Relaxed crystal structures

CoNi2Sn4 (C2/m), relaxed in r2SCAN:
{"group": "C2/m", "cell": {"a": 12.203, "b": 4.018, "c": 5.218, "beta": 105.18}, "sites": [["Co", "2a", 0, 0, 0], ["Ni", "4i", 0.2165, 0, 0.3359], ["Sn", "4i", 0.1689, 0, 0.8108], ["Sn", "4i", 0.4272, 0, 0.6944]]}

La2NiSn6 (Amm2), relaxed in r2SCAN:
{"group": "Amm2", "cell": {"a": 4.496, "b": 4.467, "c": 23.916}, "sites": [["La", "2a", 0, 0, 0], ["La", "2a", 0, 0, 0.3355], ["Ni", "2b", 0.5, 0, 0.5575], ["Sn", "2a", 0, 0, 0.61], ["Sn", "2a", 0, 0, 0.7297], ["Sn", "2b", 0.5, 0, 0.1099], ["Sn", "2b", 0.5, 0, 0.2302], ["Sn", "2b", 0.5, 0, 0.4532], ["Sn", "2b", 0.5, 0, 0.8767]]}

Y2NiSn6 (Amm2), relaxed in r2SCAN:
{"group": "Amm2", "cell": {"a": 4.384, "b": 4.375, "c": 23.167}, "sites": [["Y", "2a", 0, 0, 0], ["Y", "2a", 0, 0, 0.3385], ["Ni", "2b", 0.5, 0, 0.5567], ["Sn", "2a", 0, 0, 0.611], ["Sn", "2a", 0, 0, 0.7351], ["Sn", "2b", 0.5, 0, 0.1111], ["Sn", "2b", 0.5, 0, 0.2358], ["Sn", "2b", 0.5, 0, 0.4517], ["Sn", "2b", 0.5, 0, 0.8705]]}

NiSnSb (Pmn21), relaxed in r2SCAN:
{"group": "Pmn2_1", "cell": {"a": 3.569, "b": 5.374, "c": 6.513}, "sites": [["Ni", "2a", 0, 0.2386, 0], ["Sn", "2a", 0, 0.4594, 0.3519], ["Sb", "2a", 0, 0.046, 0.6436]]}

NiSnSb (P21/c), relaxed in r2SCAN:
{"group": "P2_1/c", "cell": {"a": 6.586, "b": 6.479, "c": 6.589, "beta": 118.18}, "sites": [["Ni", "4e", 0.2599, 0.0053, 0.2577], ["Sb", "4e", 0.3468, 0.3626, 0.1544], ["Sn", "4e", 0.1491, 0.6485, 0.3546]]}

Ni6SnTe2 (I4mm), relaxed in r2SCAN:
{"group": "I4mm", "cell": {"a": 3.77, "c": 19.149}, "sites": [["Ni", "2a", 0, 0, 0], ["Ni", "2a", 0, 0, 0.307], ["Ni", "4b", 0, 0.5, 0.0929], ["Ni", "4b", 0, 0.5, 0.4053], ["Sn", "2a", 0, 0, 0.4984], ["Te", "2a", 0, 0, 0.1763], ["Te", "2a", 0, 0, 0.8161]]}

Ni6SnTe2 (I-4m2), relaxed in r2SCAN:
{"group": "I-4m2", "cell": {"a": 3.835, "c": 19.455}, "sites": [["Ni", "2a", 0, 0, 0], ["Sn", "2b", 0, 0, 0.5], ["Ni", "2c", 0, 0.5, 0.25], ["Ni", "4f", 0, 0.5, 0.0886], ["Ni", "4f", 0, 0.5, 0.9101], ["Te", "4e", 0, 0, 0.1721]]}
